Relaxed structures: P213 ZrOS(110) on F-43m InP(110)

1 cell of ZrOS(110) on 2 of InP(110), with [001] along [001]; the film is strained by +3.1% and +3.1% in the plane and −2.7% along its normal. The learned potential PET-MAD placed the film on the substrate, for up to three pairs of terminations. DFT then relaxed up to 6 Å on each side of the interface, with the rest of the substrate held and the rest of the film rigid, and the same atoms of each slab alone.

The interface (22 In, 20 O, 22 P, 20 S and 20 Zr atoms), relaxed in r2SCAN+rVV10:
104
Lattice="0 5.886 0 -8.3241 0 0 0 0 56" pbc="T T F"
P -6.245 4.235 7.274
P -2.083 4.235 7.274
In -4.165 5.468 7.936
In -0.003 5.468 7.936
In -6.24 2.93 9.495
In -2.079 2.93 9.495
P -8.322 1.466 9.595
P -4.16 1.466 9.595
P -6.242 4.383 11.629
P -2.08 4.383 11.629
In -8.322 5.865 11.689
In -4.16 5.865 11.689
P -4.162 1.472 13.735
P 0 1.472 13.735
In -6.243 2.943 13.735
In -2.081 2.943 13.735
In -4.162 0 15.816
In 0 0 15.816
P -6.243 4.415 15.816
P -2.081 4.415 15.816
P -4.162 1.472 17.897
P 0 1.472 17.897
In -6.243 2.943 17.897
In -2.081 2.943 17.897
In -4.162 0 19.978
In 0 0 19.978
P -6.243 4.415 19.978
P -2.081 4.415 19.978
P -4.162 1.472 22.059
P 0 1.472 22.059
In -6.243 2.943 22.059
In -2.081 2.943 22.059
In -0.018 0.009 24.137
P -6.26 4.419 24.135
In -4.157 5.867 24.123
P -2.078 4.401 24.158
P -4.142 1.528 26.147
P -0.039 1.432 26.239
In -6.279 2.895 26.187
In -2.055 2.993 26.298
In -4.243 5.842 28.098
P -6.211 4.316 28.261
In -8.292 5.765 28.321
P -2.18 4.413 28.465
S -0.156 2.167 29.754
S -4.747 1.4 30.236
Zr -2.666 2.838 30.635
O -7.662 5.196 30.596
Zr -6.326 3.709 30.939
O -4.221 4.223 31.067
O -2.102 1.083 31.621
Zr -0.008 0.7 31.849
Zr -3.64 5.759 32.34
O -7.055 2.341 32.362
S -1.495 4.21 32.41
S -6.23 5.193 33.073
S -4.186 2.254 33.651
O -3.395 5.289 34.343
S -0.689 1.324 34.373
Zr -6.873 2.83 34.376
Zr -2.11 3.684 34.929
O -0.05 4.151 35.095
O -6.25 1.209 35.554
Zr -4.19 0.742 35.743
O -2.897 2.336 36.312
S -5.607 4.264 36.289
Zr -7.745 5.775 36.256
S -2.119 5.198 36.962
S -0.025 2.248 37.607
S -4.852 1.322 38.283
Zr -2.716 2.833 38.314
O -7.572 5.273 38.258
Zr -6.275 3.686 38.829
O -4.212 4.151 39.022
O -2.088 1.209 39.481
Zr -0.028 0.742 39.67
O -7.059 2.336 40.239
S -1.445 4.264 40.216
Zr -3.583 5.775 40.183
S -6.281 5.198 40.889
S -4.187 2.248 41.534
S -0.69 1.322 42.21
Zr -6.878 2.833 42.241
O -3.41 5.273 42.185
Zr -2.113 3.686 42.756
O -0.05 4.151 42.949
O -6.25 1.209 43.408
Zr -4.19 0.742 43.597
Zr -7.718 5.756 44.109
O -2.872 2.341 44.153
S -5.622 4.251 44.153
S -2.113 5.226 44.861
S -0.041 2.244 45.406
S -4.803 1.329 46.09
O -7.547 5.282 46.143
Zr -2.604 2.817 46.161
Zr -6.331 3.639 46.811
O -4.188 4.002 46.782
Zr -8.316 0.781 47.463
O -2.081 1.347 47.494
Zr -3.591 5.667 47.703
O -7.153 2.274 48.007
S -1.51 4.433 48.264
S -5.913 5.307 48.754

The strained slab of P213 ZrOS(110) alone (20 O, 20 S and 20 Zr atoms), relaxed in r2SCAN+rVV10:
60
Lattice="0 5.886 0 -8.3241 0 0 0 0 33.6" pbc="T T F"
S -0.405 2.363 7.316
S -4.799 1.457 7.812
O -7.476 5.211 8.041
Zr -2.707 2.692 8.353
Zr -6.318 3.703 8.584
O -4.238 4.261 8.57
Zr -8.3 0.674 9.231
O -2.122 1.049 9.283
O -7.081 2.332 9.909
Zr -3.71 5.739 9.887
S -1.5 4.258 9.959
S -6.267 5.18 10.65
S -4.197 2.276 11.194
S -0.681 1.308 11.896
Zr -6.903 2.809 11.934
O -3.428 5.283 11.902
Zr -2.11 3.687 12.47
O -0.055 4.145 12.645
O -6.256 1.204 13.104
Zr -4.196 0.737 13.293
S -5.613 4.258 13.839
Zr -7.75 5.769 13.806
O -2.903 2.33 13.862
S -2.125 5.192 14.512
S -0.031 2.243 15.156
S -4.858 1.317 15.833
O -7.577 5.267 15.808
Zr -2.722 2.827 15.864
Zr -6.281 3.681 16.379
O -4.217 4.145 16.572
O -2.094 1.204 17.031
Zr -0.034 0.737 17.22
Zr -3.588 5.769 17.733
O -7.065 2.33 17.789
S -1.45 4.258 17.766
S -6.287 5.192 18.439
S -4.193 2.243 19.084
O -3.415 5.267 19.735
S -0.696 1.317 19.76
Zr -6.884 2.827 19.791
Zr -2.119 3.681 20.306
O -0.055 4.145 20.499
O -6.256 1.204 20.958
Zr -4.196 0.737 21.147
O -2.878 2.335 21.702
S -5.628 4.246 21.703
Zr -7.724 5.751 21.658
S -2.118 5.22 22.411
S -0.046 2.239 22.956
S -4.808 1.324 23.64
Zr -2.61 2.811 23.711
O -7.553 5.277 23.693
O -4.194 3.997 24.332
Zr -6.337 3.633 24.36
Zr -8.322 0.775 25.012
O -2.087 1.341 25.044
Zr -3.597 5.661 25.253
O -7.159 2.269 25.557
S -1.516 4.427 25.813
S -5.918 5.301 26.304
